Relaxed structures from a DFT study of W on Ta's site at the 1/2⟨111⟩ edge dislocation in Ta (Im-3m)

They can include metastable forms and reference structures, such as a clean host or a free molecule. Learned potentials proposed many of the starting structures, and made any amorphous part.

The defect in the dipole's cell (Ta413W), relaxed in PBEsol with the first 234 atoms held:
414
Lattice="32.7401 0 0 0.522 27.8847 -2.6796 0 0 8.0389" pbc="T T T"
Ta 17.391 17.65 -1.373
Ta 11.855 17.828 -1.352
Ta 14.636 17.769 -1.359
Ta 17.66 22.333 -1.36
Ta 14.77 22.425 -1.352
Ta 9.01 22.459 -1.354
Ta 11.891 22.471 -1.352
Ta 20.839 26.683 -1.354
Ta 8.977 27.024 -1.365
Ta 17.841 26.846 -1.341
Ta 11.919 27.045 -1.347
Ta 14.866 26.98 -1.337
Ta 6.184 5.792 -0.051
Ta 9.29 5.956 -0.074
Ta 5.526 10.532 -0.064
Ta 8.22 10.731 -0.057
Ta 19.358 19.932 -0.06
Ta 21.366 0.99 -0.026
Ta 18.372 1.148 -0.014
Ta 6.456 1.334 -0.024
Ta 15.372 1.312 -0.002
Ta 9.433 1.44 -0.022
Ta 12.394 1.43 0
Ta 24.4 5.441 -0.013
Ta 27.278 5.415 -0.011
Ta 30.16 5.448 -0.01
Ta 0.31 5.53 -0.017
Ta 21.514 5.519 -0.007
Ta 3.221 5.647 -0.031
Ta 18.609 5.633 0.006
Ta 15.654 5.775 0.022
Ta 24.496 10.09 -0.008
Ta 21.73 10.191 0.004
Ta 18.999 10.337 0.022
Ta 16.301 10.52 0.037
Ta 13.612 10.721 0.035
Ta 10.917 10.816 -0.008
Ta 19.126 15.146 -0.025
Ta 16.416 15.313 -0.011
Ta 13.68 15.44 -0.005
Ta 10.923 15.487 -0.01
Ta 13.757 20.134 -0.019
Ta 16.574 20.053 -0.031
Ta 10.927 20.164 -0.012
Ta 19.754 24.496 -0.009
Ta 16.786 24.638 0.001
Ta 13.852 24.733 -0.004
Ta 10.933 24.766 -0.014
Ta 12.561 5.95 0.053
Ta 7.46 8.271 1.176
Ta 10.058 8.4 1.231
Ta 26.304 3.124 1.326
Ta 29.222 3.143 1.336
Ta 23.382 3.18 1.318
Ta 32.152 3.226 1.341
Ta 20.44 3.291 1.316
Ta 2.375 3.358 1.334
Ta 17.459 3.445 1.331
Ta 5.379 3.523 1.317
Ta 14.437 3.62 1.349
Ta 8.407 3.675 1.308
Ta 11.422 3.705 1.332
Ta 26.337 7.727 1.329
Ta 29.168 7.74 1.324
Ta 23.509 7.775 1.338
Ta 31.992 7.807 1.313
Ta 2.052 7.918 1.29
Ta 4.8 8.064 1.252
Ta 20.884 12.626 1.33
Ta 18.179 12.797 1.345
Ta 10 13.134 1.318
Ta 18.301 17.601 1.3
Ta 15.557 17.735 1.316
Ta 9.994 17.827 1.328
Ta 12.784 17.816 1.326
Ta 18.628 22.294 1.314
Ta 15.732 22.398 1.326
Ta 9.971 22.469 1.326
Ta 12.85 22.462 1.329
Ta 18.84 26.792 1.334
Ta 15.854 26.941 1.343
Ta 7.006 26.964 1.311
Ta 9.959 27.041 1.319
Ta 12.899 27.032 1.338
Ta 20.7 7.869 1.353
Ta 17.931 8 1.388
Ta 15.235 8.176 1.435
Ta 15.479 12.982 1.357
Ta 12.756 13.113 1.352
Ta 12.629 8.385 1.503
Ta 4.202 5.692 2.644
Ta 7.202 5.856 2.614
Ta 10.363 5.958 2.646
Ta 6.424 10.602 2.617
Ta 9.121 10.777 2.63
Ta 17.507 20.017 2.642
Ta 22.357 0.944 2.652
Ta 19.371 1.094 2.661
Ta 4.454 1.229 2.664
Ta 16.371 1.258 2.674
Ta 7.45 1.376 2.654
Ta 13.385 1.398 2.68
Ta 10.42 1.453 2.664
Ta 25.359 5.426 2.667
Ta 28.238 5.42 2.67
Ta 22.477 5.488 2.669
Ta 31.122 5.47 2.668
Ta 1.277 5.566 2.659
Ta 19.581 5.592 2.681
Ta 16.645 5.724 2.694
Ta 13.601 5.907 2.734
Ta 22.649 10.151 2.679
Ta 19.905 10.285 2.695
Ta 17.199 10.456 2.713
Ta 14.51 10.66 2.716
Ta 11.815 10.803 2.696
Ta 20.026 15.087 2.65
Ta 17.322 15.259 2.665
Ta 14.595 15.405 2.675
Ta 9.084 15.467 2.664
Ta 11.843 15.481 2.672
Ta 14.699 20.112 2.657
Ta 11.871 20.161 2.666
Ta 17.771 24.595 2.679
Ta 8.988 24.746 2.66
Ta 14.828 24.707 2.678
Ta 11.906 24.763 2.67
Ta 8.321 8.349 3.827
Ta 5.696 8.124 3.917
Ta 27.276 3.122 4.009
Ta 21.424 3.248 3.995
Ta 24.357 3.154 4
Ta 30.196 3.165 4.017
Ta 0.395 3.265 4.02
Ta 3.371 3.411 4.008
Ta 18.457 3.39 4.005
Ta 6.389 3.582 3.99
Ta 15.448 3.561 4.022
Ta 9.412 3.696 3.997
Ta 12.428 3.689 4.02
Ta 27.281 7.724 4.008
Ta 0.189 7.84 3.988
Ta 21.633 7.833 4.026
Ta 24.45 7.754 4.015
Ta 30.111 7.757 4.001
Ta 2.975 7.963 3.957
Ta 10.906 8.393 4.021
Ta 21.789 12.573 4.006
Ta 19.079 12.739 4.021
Ta 16.379 12.921 4.033
Ta 8.17 13.087 3.979
Ta 10.92 13.139 4.009
Ta 13.668 13.081 4.038
Ta 19.207 17.548 3.973
Ta 16.476 17.695 3.991
Ta 10.925 17.831 4.008
Ta 13.711 17.797 4.004
Ta 19.601 22.253 3.99
Ta 13.809 22.446 4.009
Ta 16.695 22.367 4.003
Ta 10.931 22.473 4.006
Ta 19.839 26.737 4.01
Ta 16.845 26.896 4.022
Ta 7.993 26.998 3.992
Ta 10.939 27.048 4.005
Ta 13.882 27.01 4.021
Ta 18.849 7.953 4.055
Ta 16.126 8.109 4.093
Ta 13.497 8.335 4.184
Ta 23.344 0.906 5.332
Ta 20.37 1.039 5.337
Ta 17.372 1.202 5.349
Ta 5.456 1.284 5.339
Ta 8.444 1.413 5.335
Ta 26.318 5.417 5.347
Ta 29.198 5.43 5.35
Ta 23.439 5.462 5.347
Ta 32.085 5.498 5.346
Ta 2.246 5.605 5.333
Ta 5.189 5.74 5.317
Ta 8.249 5.922 5.276
Ta 7.32 10.672 5.3
Ta 10.018 10.806 5.327
Ta 18.225 15.203 5.339
Ta 10.004 15.482 5.346
Ta 18.436 19.977 5.312
Ta 12.814 20.15 5.343
Ta 15.638 20.085 5.333
Ta 9.983 20.16 5.349
Ta 9.961 24.76 5.342
Ta 11.407 1.449 5.353
Ta 14.378 1.357 5.36
Ta 20.549 5.554 5.356
Ta 17.63 5.677 5.368
Ta 14.644 5.837 5.394
Ta 11.507 5.959 5.377
Ta 23.571 10.117 5.355
Ta 20.815 10.236 5.369
Ta 18.097 10.394 5.388
Ta 15.404 10.589 5.397
Ta 12.712 10.77 5.39
Ta 15.508 15.362 5.352
Ta 12.762 15.465 5.354
Ta 18.76 24.547 5.355
Ta 15.805 24.675 5.359
Ta 12.879 24.753 5.352
Ta 9.189 8.391 6.52
Ta 3.892 8.011 6.624
Ta 6.586 8.191 6.572
Ta 25.331 3.135 6.682
Ta 28.249 3.129 6.692
Ta 22.405 3.211 6.675
Ta 31.172 3.193 6.699
Ta 1.382 3.31 6.697
Ta 19.451 3.338 6.679
Ta 4.373 3.466 6.682
Ta 16.456 3.501 6.696
Ta 7.401 3.637 6.664
Ta 10.419 3.708 6.684
Ta 13.432 3.663 6.708
Ta 25.393 7.737 6.691
Ta 28.225 7.728 6.686
Ta 22.569 7.802 6.701
Ta 31.052 7.78 6.677
Ta 1.123 7.877 6.66
Ta 19.771 7.909 6.722
Ta 19.98 12.682 6.695
Ta 17.279 12.858 6.708
Ta 14.575 13.037 6.719
Ta 9.083 13.117 6.666
Ta 11.839 13.132 6.7
Ta 17.023 8.051 6.76
Ta 14.357 8.252 6.83
Ta 11.758 8.401 6.805
Ta 25.496 17.119 -1.396
Ta 22.803 17.297 -1.402
Ta 20.109 17.491 -1.393
Ta 9.064 17.816 -1.35
Ta 26.711 21.925 -1.388
Ta 23.566 22.05 -1.4
Ta 20.579 22.208 -1.373
Ta 26.805 26.437 -1.358
Ta 23.835 26.527 -1.364
Ta 3.018 26.768 -1.355
Ta 6.015 26.921 -1.367
Ta 28.189 17.084 -1.334
Ta 30.888 17.223 -1.308
Ta 0.838 17.427 -1.305
Ta 3.543 17.601 -1.323
Ta 6.287 17.736 -1.34
Ta 29.96 21.956 -1.263
Ta 33.016 22.148 -1.318
Ta 3.22 22.285 -1.337
Ta 6.122 22.391 -1.35
Ta 29.768 26.47 -1.336
Ta 32.751 26.603 -1.339
Ta 24.714 19.554 -0.188
Ta 22.083 19.777 -0.097
Ta 27.272 0.839 -0.01
Ta 24.33 0.876 -0.025
Ta 30.217 0.89 0.004
Ta 0.448 1.014 0.002
Ta 3.451 1.174 -0.011
Ta 27.283 10.057 -0.013
Ta 30.071 10.095 -0.016
Ta 32.836 10.196 -0.029
Ta 2.826 10.346 -0.049
Ta 27.286 14.75 -0.016
Ta 24.539 14.806 -0.044
Ta 30.035 14.803 0.012
Ta 21.827 14.965 -0.037
Ta 32.749 14.968 0.012
Ta 2.711 15.146 0.001
Ta 5.425 15.318 -0.011
Ta 8.165 15.443 -0.017
Ta 27.308 19.495 -0.031
Ta 2.488 19.927 0.04
Ta 5.276 20.051 0.007
Ta 8.096 20.132 -0.005
Ta 25.785 24.196 -0.025
Ta 28.798 24.19 -0.001
Ta 22.763 24.325 -0.026
Ta 31.814 24.294 0.012
Ta 2.096 24.478 -0.01
Ta 5.074 24.624 -0.023
Ta 8.013 24.724 -0.021
Ta 32.514 19.764 0.068
Ta 29.898 19.528 0.202
Ta 26.363 12.407 1.321
Ta 29.123 12.425 1.331
Ta 23.611 12.482 1.32
Ta 31.87 12.528 1.33
Ta 1.852 12.687 1.319
Ta 4.556 12.867 1.307
Ta 7.262 13.045 1.297
Ta 26.392 17.089 1.299
Ta 23.697 17.227 1.278
Ta 21.007 17.429 1.282
Ta 7.21 17.77 1.335
Ta 27.806 21.933 1.347
Ta 24.603 21.981 1.262
Ta 21.565 22.161 1.302
Ta 4.192 22.322 1.337
Ta 7.086 22.419 1.327
Ta 27.793 26.431 1.332
Ta 24.826 26.489 1.315
Ta 30.761 26.505 1.343
Ta 21.84 26.627 1.322
Ta 1.014 26.658 1.334
Ta 4.02 26.823 1.32
Ta 29.082 17.104 1.361
Ta 31.778 17.301 1.386
Ta 1.735 17.489 1.37
Ta 4.453 17.652 1.351
Ta 31.009 21.99 1.421
Ta 1.264 22.194 1.354
Ta 25.589 19.503 2.487
Ta 1.01 10.242 2.645
Ta 3.728 10.403 2.624
Ta 25.451 14.776 2.642
Ta 22.728 14.904 2.638
Ta 22.978 19.71 2.562
Ta 20.278 19.885 2.607
Ta 23.772 24.267 2.648
Ta 28.252 0.846 2.677
Ta 25.312 0.855 2.657
Ta 31.203 0.924 2.685
Ta 1.448 1.066 2.677
Ta 25.423 10.071 2.669
Ta 28.213 10.062 2.666
Ta 30.996 10.122 2.66
Ta 28.207 14.756 2.676
Ta 30.945 14.851 2.696
Ta 0.911 15.025 2.686
Ta 3.613 15.207 2.676
Ta 6.336 15.367 2.665
Ta 0.629 19.824 2.74
Ta 3.408 19.973 2.706
Ta 6.213 20.083 2.682
Ta 9.039 20.149 2.671
Ta 26.788 24.182 2.666
Ta 29.804 24.204 2.689
Ta 20.752 24.441 2.665
Ta 32.83 24.363 2.681
Ta 3.092 24.53 2.663
Ta 6.057 24.663 2.655
Ta 28.189 19.495 2.756
W 30.753 19.587 2.814
Ta 25.646 21.933 3.94
Ta 24.527 12.448 3.999
Ta 27.283 12.403 4.004
Ta 30.04 12.451 4.012
Ta 32.78 12.577 4.007
Ta 2.755 12.745 3.994
Ta 5.456 12.93 3.983
Ta 27.292 17.074 4
Ta 24.597 17.169 3.958
Ta 29.991 17.189 4.039
Ta 21.906 17.365 3.959
Ta 2.639 17.549 4.042
Ta 5.369 17.696 4.024
Ta 8.136 17.796 4.011
Ta 22.554 22.111 3.973
Ta 2.248 22.242 4.027
Ta 5.158 22.36 4.012
Ta 8.049 22.442 4.006
Ta 28.779 26.443 4.021
Ta 25.818 26.455 3.996
Ta 22.84 26.574 3.998
Ta 31.755 26.553 4.023
Ta 2.018 26.716 4.008
Ta 5.02 26.875 3.995
Ta 32.685 17.353 4.06
Ta 28.964 21.919 4.059
Ta 32.036 22.1 4.056
Ta 26.449 19.483 5.217
Ta 23.85 19.635 5.205
Ta 26.293 0.841 5.342
Ta 26.352 10.061 5.347
Ta 29.143 10.074 5.345
Ta 31.917 10.156 5.335
Ta 1.92 10.292 5.318
Ta 4.627 10.466 5.298
Ta 26.367 14.756 5.332
Ta 23.632 14.85 5.314
Ta 20.927 15.027 5.326
Ta 7.25 15.409 5.342
Ta 21.183 19.834 5.275
Ta 24.781 24.222 5.326
Ta 27.798 24.175 5.35
Ta 21.755 24.384 5.339
Ta 4.088 24.581 5.339
Ta 7.037 24.696 5.336
Ta 29.233 0.863 5.361
Ta 32.193 0.966 5.364
Ta 2.449 1.121 5.353
Ta 29.125 14.781 5.363
Ta 31.849 14.902 5.374
Ta 1.811 15.089 5.364
Ta 4.519 15.263 5.352
Ta 31.605 19.699 5.426
Ta 1.566 19.881 5.408
Ta 4.342 20.014 5.371
Ta 7.154 20.11 5.358
Ta 30.808 24.246 5.376
Ta 1.097 24.425 5.357
Ta 29.011 19.507 5.525
Ta 25.444 12.423 6.679
Ta 28.203 12.409 6.686
Ta 22.698 12.525 6.682
Ta 30.957 12.486 6.69
Ta 0.949 12.629 6.683
Ta 3.656 12.805 6.67
Ta 6.358 12.992 6.659

The defect in the dipole's cell (Ta413W), relaxed in PBEsol with the first 232 atoms held:
414
Lattice="32.7401 0 0 0.522 27.8847 -2.6796 0 0 8.0389" pbc="T T T"
Ta 11.855 17.828 -1.352
Ta 6.124 22.392 -1.351
Ta 9.01 22.459 -1.354
Ta 11.891 22.471 -1.352
Ta 3.021 26.77 -1.357
Ta 6.016 26.922 -1.368
Ta 8.977 27.024 -1.365
Ta 3.545 17.599 -1.323
Ta 6.289 17.736 -1.341
Ta 9.064 17.816 -1.35
Ta 3.224 22.286 -1.338
Ta 11.919 27.045 -1.347
Ta 14.866 26.98 -1.337
Ta 6.184 5.792 -0.051
Ta 9.29 5.956 -0.074
Ta 5.526 10.532 -0.064
Ta 8.22 10.731 -0.057
Ta 0.45 1.016 0.001
Ta 3.452 1.175 -0.011
Ta 6.456 1.334 -0.024
Ta 15.372 1.312 -0.002
Ta 9.433 1.44 -0.022
Ta 12.394 1.43 0
Ta 24.4 5.441 -0.013
Ta 27.278 5.415 -0.011
Ta 30.16 5.448 -0.01
Ta 0.31 5.53 -0.017
Ta 21.514 5.519 -0.007
Ta 3.221 5.647 -0.031
Ta 18.609 5.633 0.006
Ta 15.654 5.775 0.022
Ta 32.836 10.195 -0.029
Ta 2.827 10.346 -0.049
Ta 16.301 10.52 0.037
Ta 13.612 10.721 0.035
Ta 10.917 10.816 -0.008
Ta 2.711 15.147 0.001
Ta 5.425 15.317 -0.012
Ta 8.166 15.443 -0.017
Ta 13.68 15.44 -0.005
Ta 10.923 15.487 -0.01
Ta 5.278 20.05 0.007
Ta 8.097 20.133 -0.005
Ta 10.927 20.164 -0.012
Ta 5.075 24.625 -0.025
Ta 8.014 24.724 -0.022
Ta 13.852 24.733 -0.004
Ta 10.933 24.766 -0.014
Ta 12.561 5.95 0.053
Ta 7.46 8.271 1.176
Ta 10.058 8.4 1.231
Ta 26.304 3.124 1.326
Ta 29.222 3.143 1.336
Ta 23.382 3.18 1.318
Ta 32.152 3.226 1.341
Ta 20.44 3.291 1.316
Ta 2.375 3.358 1.334
Ta 17.459 3.445 1.331
Ta 5.379 3.523 1.317
Ta 14.437 3.62 1.349
Ta 8.407 3.675 1.308
Ta 11.422 3.705 1.332
Ta 26.337 7.727 1.329
Ta 29.168 7.74 1.324
Ta 23.509 7.775 1.338
Ta 31.992 7.807 1.313
Ta 2.052 7.918 1.29
Ta 4.8 8.064 1.252
Ta 1.853 12.686 1.319
Ta 4.556 12.866 1.307
Ta 7.261 13.045 1.297
Ta 10 13.134 1.318
Ta 7.211 17.77 1.335
Ta 9.994 17.827 1.328
Ta 12.784 17.816 1.326
Ta 4.193 22.325 1.336
Ta 7.087 22.419 1.327
Ta 9.971 22.469 1.326
Ta 12.85 22.462 1.329
Ta 1.018 26.662 1.331
Ta 4.022 26.824 1.318
Ta 15.854 26.941 1.343
Ta 7.006 26.964 1.311
Ta 9.959 27.041 1.319
Ta 12.899 27.032 1.338
Ta 20.7 7.869 1.353
Ta 17.931 8 1.388
Ta 15.235 8.176 1.435
Ta 12.756 13.113 1.352
Ta 4.455 17.65 1.35
Ta 12.629 8.385 1.503
Ta 4.202 5.692 2.644
Ta 7.202 5.856 2.614
Ta 10.363 5.958 2.646
Ta 1.011 10.242 2.645
Ta 3.728 10.404 2.624
Ta 6.424 10.602 2.617
Ta 9.121 10.777 2.63
Ta 31.204 0.927 2.684
Ta 1.449 1.067 2.677
Ta 4.454 1.229 2.664
Ta 16.371 1.258 2.674
Ta 7.45 1.376 2.654
Ta 13.385 1.398 2.68
Ta 10.42 1.453 2.664
Ta 25.359 5.426 2.667
Ta 28.238 5.42 2.67
Ta 22.477 5.488 2.669
Ta 31.122 5.47 2.668
Ta 1.277 5.566 2.659
Ta 19.581 5.592 2.681
Ta 16.645 5.724 2.694
Ta 13.601 5.907 2.734
Ta 17.199 10.456 2.713
Ta 14.51 10.66 2.716
Ta 11.815 10.803 2.696
Ta 3.613 15.205 2.676
Ta 6.336 15.366 2.664
Ta 9.084 15.467 2.664
Ta 11.843 15.481 2.672
Ta 3.415 19.972 2.705
Ta 6.216 20.083 2.682
Ta 9.04 20.15 2.671
Ta 11.871 20.161 2.666
Ta 3.096 24.533 2.661
Ta 6.058 24.664 2.655
Ta 8.988 24.746 2.66
Ta 11.906 24.763 2.67
Ta 8.321 8.349 3.827
Ta 5.696 8.124 3.917
Ta 27.276 3.122 4.009
Ta 21.424 3.248 3.995
Ta 24.357 3.154 4
Ta 30.196 3.165 4.017
Ta 0.395 3.265 4.02
Ta 3.371 3.411 4.008
Ta 18.457 3.39 4.005
Ta 6.389 3.582 3.99
Ta 15.448 3.561 4.022
Ta 9.412 3.696 3.997
Ta 12.428 3.689 4.02
Ta 27.281 7.724 4.008
Ta 0.189 7.84 3.988
Ta 21.633 7.833 4.026
Ta 24.45 7.754 4.015
Ta 30.111 7.757 4.001
Ta 2.975 7.963 3.957
Ta 10.906 8.393 4.021
Ta 2.755 12.745 3.994
Ta 5.456 12.93 3.983
Ta 8.17 13.087 3.979
Ta 10.92 13.139 4.009
Ta 13.668 13.081 4.038
Ta 5.37 17.695 4.024
Ta 8.136 17.797 4.011
Ta 10.925 17.831 4.008
Ta 5.159 22.36 4.012
Ta 8.049 22.442 4.005
Ta 10.931 22.473 4.006
Ta 2.019 26.716 4.007
Ta 5.021 26.875 3.994
Ta 7.993 26.998 3.992
Ta 10.939 27.048 4.005
Ta 13.882 27.01 4.021
Ta 18.849 7.953 4.055
Ta 16.126 8.109 4.093
Ta 13.497 8.335 4.184
Ta 17.372 1.202 5.349
Ta 5.456 1.284 5.339
Ta 8.444 1.413 5.335
Ta 26.318 5.417 5.347
Ta 29.198 5.43 5.35
Ta 23.439 5.462 5.347
Ta 32.085 5.498 5.346
Ta 2.246 5.605 5.333
Ta 5.189 5.74 5.317
Ta 8.249 5.922 5.276
Ta 31.918 10.155 5.336
Ta 1.921 10.292 5.318
Ta 4.627 10.466 5.299
Ta 7.32 10.672 5.3
Ta 10.018 10.806 5.327
Ta 7.25 15.409 5.342
Ta 10.004 15.482 5.346
Ta 12.814 20.15 5.343
Ta 9.983 20.16 5.349
Ta 4.088 24.581 5.337
Ta 7.038 24.697 5.336
Ta 9.961 24.76 5.342
Ta 32.195 0.968 5.363
Ta 2.45 1.121 5.352
Ta 11.407 1.449 5.353
Ta 14.378 1.357 5.36
Ta 20.549 5.554 5.356
Ta 17.63 5.677 5.368
Ta 14.644 5.837 5.394
Ta 11.507 5.959 5.377
Ta 15.404 10.589 5.397
Ta 12.712 10.77 5.39
Ta 4.518 15.263 5.351
Ta 12.762 15.465 5.354
Ta 4.345 20.013 5.374
Ta 7.156 20.11 5.358
Ta 12.879 24.753 5.352
Ta 9.189 8.391 6.52
Ta 3.892 8.011 6.624
Ta 6.586 8.191 6.572
Ta 25.331 3.135 6.682
Ta 28.249 3.129 6.692
Ta 22.405 3.211 6.675
Ta 31.172 3.193 6.699
Ta 1.382 3.31 6.697
Ta 19.451 3.338 6.679
Ta 4.373 3.466 6.682
Ta 16.456 3.501 6.696
Ta 7.401 3.637 6.664
Ta 10.419 3.708 6.684
Ta 13.432 3.663 6.708
Ta 25.393 7.737 6.691
Ta 28.225 7.728 6.686
Ta 22.569 7.802 6.701
Ta 31.052 7.78 6.677
Ta 1.123 7.877 6.66
Ta 19.771 7.909 6.722
Ta 3.656 12.804 6.67
Ta 6.357 12.991 6.659
Ta 14.575 13.037 6.719
Ta 9.083 13.117 6.666
Ta 11.839 13.132 6.7
Ta 17.023 8.051 6.76
Ta 14.357 8.252 6.83
Ta 11.758 8.401 6.805
Ta 25.492 17.15 -1.379
Ta 22.798 17.294 -1.4
Ta 20.111 17.497 -1.389
Ta 17.393 17.651 -1.372
Ta 14.636 17.769 -1.359
Ta 26.662 21.917 -1.375
Ta 23.553 22.052 -1.404
Ta 20.577 22.207 -1.372
Ta 17.659 22.331 -1.36
Ta 14.769 22.424 -1.351
Ta 26.801 26.432 -1.36
Ta 23.832 26.526 -1.366
Ta 20.838 26.684 -1.354
Ta 28.188 17.081 -1.331
Ta 30.885 17.222 -1.303
Ta 0.838 17.426 -1.304
Ta 29.962 21.964 -1.281
Ta 33.022 22.152 -1.323
Ta 29.764 26.473 -1.339
Ta 32.754 26.607 -1.344
Ta 17.841 26.846 -1.341
W 24.71 19.522 -0.175
Ta 22.122 19.777 -0.091
Ta 19.366 19.934 -0.059
Ta 27.271 0.839 -0.009
Ta 24.329 0.875 -0.025
Ta 30.216 0.89 0.003
Ta 21.367 0.989 -0.027
Ta 18.373 1.148 -0.015
Ta 24.496 10.093 -0.008
Ta 27.281 10.058 -0.012
Ta 30.07 10.093 -0.016
Ta 21.731 10.193 0.004
Ta 18.999 10.338 0.022
Ta 24.538 14.812 -0.039
Ta 27.286 14.75 -0.013
Ta 30.036 14.803 0.017
Ta 21.827 14.967 -0.034
Ta 32.75 14.962 0.013
Ta 19.128 15.148 -0.024
Ta 16.418 15.313 -0.01
Ta 27.264 19.498 -0.025
Ta 2.489 19.927 0.038
Ta 13.758 20.133 -0.019
Ta 16.577 20.052 -0.03
Ta 25.779 24.188 -0.026
Ta 28.796 24.189 -0.003
Ta 22.761 24.32 -0.027
Ta 31.821 24.309 0.004
Ta 2.098 24.48 -0.013
Ta 19.754 24.494 -0.009
Ta 16.786 24.637 0.001
Ta 32.505 19.768 0.076
Ta 29.876 19.543 0.171
Ta 24.598 21.937 1.223
Ta 26.362 12.409 1.324
Ta 29.122 12.421 1.333
Ta 23.611 12.486 1.323
Ta 31.87 12.525 1.331
Ta 20.884 12.628 1.331
Ta 18.18 12.799 1.346
Ta 26.396 17.079 1.302
Ta 23.701 17.24 1.275
Ta 21.011 17.434 1.285
Ta 18.305 17.604 1.301
Ta 15.559 17.735 1.317
Ta 27.88 21.927 1.346
Ta 21.563 22.16 1.302
Ta 18.626 22.291 1.315
Ta 15.731 22.397 1.327
Ta 27.787 26.43 1.331
Ta 24.824 26.481 1.315
Ta 30.759 26.513 1.342
Ta 21.841 26.625 1.321
Ta 18.84 26.791 1.334
Ta 15.479 12.982 1.357
Ta 29.086 17.114 1.364
Ta 31.782 17.291 1.379
Ta 1.737 17.488 1.371
Ta 31.014 22.037 1.378
Ta 1.268 22.199 1.351
Ta 25.566 19.485 2.468
Ta 25.451 14.775 2.649
Ta 22.73 14.913 2.641
Ta 22.971 19.71 2.575
Ta 20.281 19.887 2.606
Ta 17.51 20.016 2.645
Ta 23.778 24.254 2.642
Ta 28.25 0.846 2.677
Ta 22.358 0.943 2.652
Ta 25.311 0.852 2.657
Ta 19.372 1.094 2.661
Ta 25.422 10.073 2.669
Ta 28.212 10.062 2.667
Ta 30.996 10.121 2.661
Ta 22.649 10.152 2.679
Ta 19.906 10.286 2.695
Ta 28.207 14.754 2.678
Ta 30.945 14.846 2.699
Ta 0.909 15.026 2.688
Ta 20.029 15.089 2.651
Ta 17.324 15.261 2.665
Ta 14.596 15.405 2.675
Ta 0.664 19.829 2.742
Ta 14.699 20.11 2.658
Ta 26.787 24.177 2.662
Ta 29.799 24.211 2.687
Ta 20.751 24.44 2.663
Ta 32.83 24.369 2.678
Ta 17.77 24.594 2.679
Ta 14.828 24.706 2.678
Ta 28.142 19.487 2.762
Ta 30.741 19.625 2.817
Ta 25.644 21.926 3.926
Ta 27.283 12.403 4.007
Ta 30.04 12.447 4.013
Ta 24.526 12.452 4.002
Ta 21.789 12.575 4.006
Ta 32.781 12.575 4.008
Ta 19.08 12.741 4.022
Ta 16.38 12.921 4.033
Ta 27.29 17.071 4.003
Ta 24.593 17.173 3.968
Ta 21.907 17.369 3.963
Ta 2.639 17.546 4.044
Ta 19.211 17.551 3.975
Ta 16.478 17.695 3.992
Ta 13.712 17.796 4.004
Ta 22.557 22.11 3.973
Ta 32.025 22.101 4.046
Ta 2.249 22.244 4.026
Ta 19.601 22.252 3.991
Ta 13.809 22.445 4.009
Ta 16.695 22.366 4.004
Ta 28.774 26.446 4.018
Ta 25.815 26.451 3.994
Ta 22.841 26.571 3.994
Ta 31.752 26.555 4.02
Ta 19.84 26.736 4.009
Ta 16.845 26.895 4.022
Ta 29.987 17.161 4.052
Ta 32.679 17.361 4.059
Ta 28.909 21.926 4.073
Ta 26.457 19.491 5.216
Ta 23.868 19.635 5.249
Ta 26.291 0.841 5.343
Ta 23.345 0.905 5.332
Ta 20.371 1.039 5.336
Ta 26.351 10.061 5.348
Ta 29.142 10.074 5.346
Ta 26.365 14.764 5.339
Ta 23.631 14.854 5.319
Ta 20.927 15.031 5.328
Ta 18.226 15.204 5.339
Ta 21.195 19.837 5.28
Ta 18.44 19.977 5.316
Ta 15.639 20.083 5.333
Ta 24.777 24.217 5.322
Ta 27.785 24.174 5.349
Ta 21.753 24.385 5.337
Ta 29.232 0.865 5.36
Ta 23.571 10.12 5.355
Ta 20.816 10.237 5.369
Ta 18.098 10.395 5.388
Ta 29.123 14.772 5.369
Ta 31.848 14.901 5.377
Ta 1.81 15.087 5.364
Ta 15.509 15.362 5.352
Ta 1.575 19.881 5.409
Ta 30.806 24.251 5.37
Ta 1.098 24.425 5.352
Ta 18.758 24.548 5.355
Ta 15.805 24.675 5.359
Ta 29.019 19.494 5.522
Ta 31.62 19.702 5.46
Ta 25.444 12.427 6.681
Ta 28.202 12.408 6.689
Ta 22.699 12.528 6.683
Ta 30.955 12.482 6.693
Ta 0.948 12.629 6.683
Ta 19.981 12.684 6.696
Ta 17.28 12.859 6.709
